Relaxed structures: Fm-3m KCl(100) on I4/mmm OsAl2(001)

1 cell of KCl(100) on 2 of OsAl2(001), with [01-1] along [1-10]; the film is strained by +0.9% and +0.9% in the plane and +0.0% along its normal. The learned potential PET-MAD placed the film on the substrate, for up to three pairs of terminations. DFT then relaxed up to 6 Å on each side of the interface, with the rest of the substrate held and the rest of the film rigid, and the same atoms of each slab alone.

The interface (24 Al, 6 Cl, 6 K and 12 Os atoms), relaxed in r2SCAN+rVV10:
48
Lattice="3.1491 3.1491 0 -3.1491 3.1491 0 0 0 56" pbc="T T F"
Al -3.143 3.151 7.063
Al 0.006 3.151 7.063
Os -1.569 1.575 8.378
Os -1.569 4.724 8.378
Al -3.146 3.15 9.698
Al 0.004 3.15 9.698
Al -1.573 1.575 11.178
Al -1.573 4.724 11.178
Os 0 0 12.483
Os 0 3.149 12.483
Al -1.575 1.575 13.82
Al 1.575 1.575 13.82
Al 0 0 15.288
Al 0 3.149 15.288
Os -1.575 1.575 16.625
Os 1.575 1.575 16.625
Al 0 0 17.962
Al 0 3.149 17.962
Al -1.575 1.575 19.431
Al 1.575 1.575 19.431
Os 0 0 20.768
Os 0 3.149 20.768
Al -1.575 1.575 22.105
Al 1.575 1.575 22.105
Al 0 0 23.573
Al 0 3.149 23.573
Os -1.575 1.575 24.91
Os 1.575 1.575 24.91
Al 0 0 26.252
Al 0 3.149 26.252
Al -1.574 1.575 27.712
Al 1.575 1.575 27.715
Os -3.148 3.149 29.001
Os 0.001 3.149 29.001
Al -1.573 1.574 30.399
Al 1.575 1.575 30.363
Cl -1.529 1.561 33.389
K -1.52 4.708 33.593
K -1.525 1.552 36.586
Cl -1.524 4.701 36.636
Cl -1.516 1.548 39.713
K -1.516 4.697 39.713
K -1.516 1.548 42.834
Cl -1.516 4.697 42.834
Cl -1.52 1.547 45.957
K -1.504 4.705 45.958
K -1.513 1.548 49.056
Cl -1.514 4.695 49.074

The strained slab of Fm-3m KCl(100) alone (6 Cl and 6 K atoms), relaxed in r2SCAN+rVV10:
12
Lattice="3.1491 3.1491 0 -3.1491 3.1491 0 0 0 28.8" pbc="T T F"
Cl -1.478 1.532 6.606
K -1.478 4.677 6.629
K -1.499 1.542 9.714
Cl -1.499 4.691 9.722
Cl -1.5 1.541 12.834
K -1.5 4.69 12.834
K -1.5 1.541 15.955
Cl -1.5 4.69 15.955
Cl -1.505 1.54 19.077
K -1.488 4.698 19.079
K -1.498 1.541 22.176
Cl -1.499 4.688 22.194
